Relaxed point defects in CdAlAsSe (R3m)

Each is one defect in a periodic cell, named by the atoms that it adds and removes. Nearby atoms may have rearranged, and its site needn't be the most stable one. Unless it was free, the lattice is the bulk crystal's, which may come from another functional.

One Se vacancy (Al16As16Cd16Se15), relaxed in LDA:
63
Lattice="8.1482 -4.7044 -6.7791 0 9.4088 -6.7791 16.2965 9.4088 -6.7791" pbc="T T T"
As 18.359 10.6 -17.792
As 22.398 10.567 -17.768
As 20.35 14.114 -17.768
Al 22.4 12.933 -17.077
Se 20.168 9.352 -14.624
Se 18.183 12.79 -14.624
Cd 14.834 8.564 -13.69
Cd 17.759 8.564 -13.69
Cd 16.296 11.098 -13.69
Cd 16.296 4.75 -13.58
Cd 12.298 4.773 -13.561
Cd 20.295 4.773 -13.561
Cd 10.283 8.263 -13.561
Cd 22.31 8.263 -13.561
Cd 12.262 11.738 -13.58
Cd 20.331 11.738 -13.58
Cd 14.282 15.19 -13.561
Cd 18.311 15.19 -13.561
As 14.291 8.251 -11.103
As 18.302 8.251 -11.103
As 16.296 11.725 -11.103
As 10.195 1.158 -10.989
As 14.234 1.191 -11.013
As 8.148 4.704 -10.999
As 12.243 4.705 -10.989
As 16.296 4.726 -11.011
As 6.1 8.25 -10.989
As 10.196 8.25 -10.989
As 8.148 11.732 -11.013
As 12.241 11.75 -11.011
Al 10.193 3.524 -10.298
Al 8.148 7.065 -10.298
Al 12.26 7.079 -10.319
Al 16.296 7.089 -10.285
Al 20.333 7.079 -10.319
Al 14.288 10.569 -10.285
Al 18.305 10.569 -10.285
Al 16.296 14.069 -10.319
Al 14.287 3.543 -10.249
Al 18.306 3.543 -10.249
Al 10.212 10.602 -10.249
Al 12.221 14.082 -10.249
Se 8.148 -0.062 -7.886
Se 6.089 3.515 -7.879
Se 10.208 3.515 -7.879
Se 16.296 7.039 -7.868
Se 4.021 7.087 -7.886
Se 8.148 7.082 -7.879
Se 12.276 7.087 -7.886
Se 14.244 10.594 -7.868
Se 12.425 -0.057 -7.845
Se 14.41 3.382 -7.845
Se 6.163 10.788 -7.845
Se 10.133 10.788 -7.845
Cd 8.148 2.315 -6.824
Cd 6.079 5.899 -6.824
Cd 10.217 5.899 -6.824
Cd 16.296 9.409 -6.785
As 4.056 2.342 -4.232
Al 8.148 4.704 -3.8
Al 6.085 1.193 -3.47
Al 4.075 4.673 -3.47
Se 2.053 1.185 -1.089
